Relaxed structures from a DFT study of the aqueous cleavage of the Si-O bond of Si(OH)3-OSi(OH)3 (a cluster model of SiO2) by F⁻; 6 further explicit waters

They can include metastable forms and fragments. Learned potentials proposed many of the starting structures.

The reactants' complex (1 F, 18 H, 13 O and 2 Si atoms, charge -1, singlet), relaxed in B3LYP-D4 in a continuum of water:
34
pbc="F F F"
O 2.379 0.941 1.726
Si 1.693 0.091 0.513
O 2.743 -1.082 0.108
O 1.398 1.012 -0.814
O 0.287 -0.549 1.037
Si -1.326 -0.481 1.262
O -2.006 0.336 0.013
O -1.64 0.205 2.71
O -1.961 -1.98 1.306
F -0.696 2.422 -0.605
O -1.061 -3.271 -0.923
O -1.763 -1.117 -2.392
O -0.44 3.879 1.518
O 0.357 1.991 3.233
O 0.851 -0.432 -3.081
O 1.618 -2.734 -1.702
H 1.742 1.356 2.361
H 2.397 -1.751 -0.545
H 0.597 1.627 -0.766
H -1.556 1.202 -0.247
H -0.966 0.861 3.021
H -1.712 -2.564 0.546
H -1.463 -4.104 -1.212
H -1.379 -2.576 -1.563
H -0.884 -0.829 -2.728
H -1.921 -0.55 -1.604
H -0.534 3.35 0.675
H 0.24 4.543 1.328
H 0.5 2.345 4.124
H 0.08 2.765 2.665
H 1.113 0.174 -2.345
H 1.177 -0.026 -3.898
H 0.741 -3.028 -1.37
H 1.397 -2.027 -2.349

The products' complex (1 F, 18 H, 13 O and 2 Si atoms, charge -1, singlet), relaxed in B3LYP-D4 in a continuum of water:
34
pbc="F F F"
O -3.531 0.268 0.038
Si -2.098 -0.251 -0.551
O -2.214 -0.187 -2.169
O -1.789 -1.812 -0.102
O -0.886 0.701 0.013
Si 1.733 -1.501 -0.166
O 1.129 -0.639 1.024
O 2.13 -0.606 -1.487
O 0.781 -2.733 -0.682
F 3.099 -2.257 0.286
O 0.127 2.751 -1.499
O 0.158 -0.338 -3.423
O 2.717 1.944 -0.988
O -3.166 -0.024 2.748
O -0.886 -1.599 2.464
O 2.45 1.56 1.75
H -3.556 0.246 1.028
H -1.355 -0.237 -2.672
H -1.607 -1.934 0.863
H -0.087 0.245 0.433
H 2.403 0.346 -1.324
H -0.183 -2.557 -0.596
H -0.293 2.05 -0.945
H -0.119 3.587 -1.076
H 0.878 -0.439 -2.754
H 0.353 0.498 -3.873
H 2.733 1.916 -0.002
H 1.833 2.331 -1.201
H -2.328 -0.542 2.775
H -2.959 0.812 3.192
H -0.648 -2.333 3.049
H -0.034 -1.273 2.048
H 3.242 1.302 2.244
H 1.972 0.704 1.553

An intermediate (1 F, 18 H, 13 O and 2 Si atoms, charge -1, singlet), relaxed in B3LYP-D4 in a continuum of water:
34
pbc="F F F"
O -0.835 -1.242 2.007
Si -1.396 0.302 2.056
O -2.816 0.376 1.265
O -1.79 0.726 3.598
O -0.296 1.314 1.459
Si 0.971 1.725 0.464
O 2.129 1.119 1.628
O 1.484 0.647 -0.716
O 1.628 3.27 0.564
F -0.21 2.387 -0.715
O 1.806 -1.457 2.283
O -0.672 -2.623 -0.427
O 0.419 0.432 -3.248
O -1.661 -1.176 -2.454
O -2.542 1.154 -1.267
O 2.017 -1.969 -0.462
H -0.868 -2.165 0.42
H -2.778 0.651 0.305
H -1.125 0.585 4.288
H 1.988 -0.492 2.106
H 1.047 0.702 -1.598
H 2.716 -2.24 -1.075
H 2.01 -1.869 1.417
H 0.146 -1.371 2.173
H 0.301 -2.506 -0.525
H -2.169 -1.747 -3.049
H 0.023 1.243 -3.6
H -0.348 -0.16 -3.055
H -1.333 -1.757 -1.711
H 1.192 3.901 -0.025
H -1.691 1.633 -1.146
H -2.298 0.329 -1.746
H 3.048 1.266 1.368
H 1.903 -0.987 -0.581
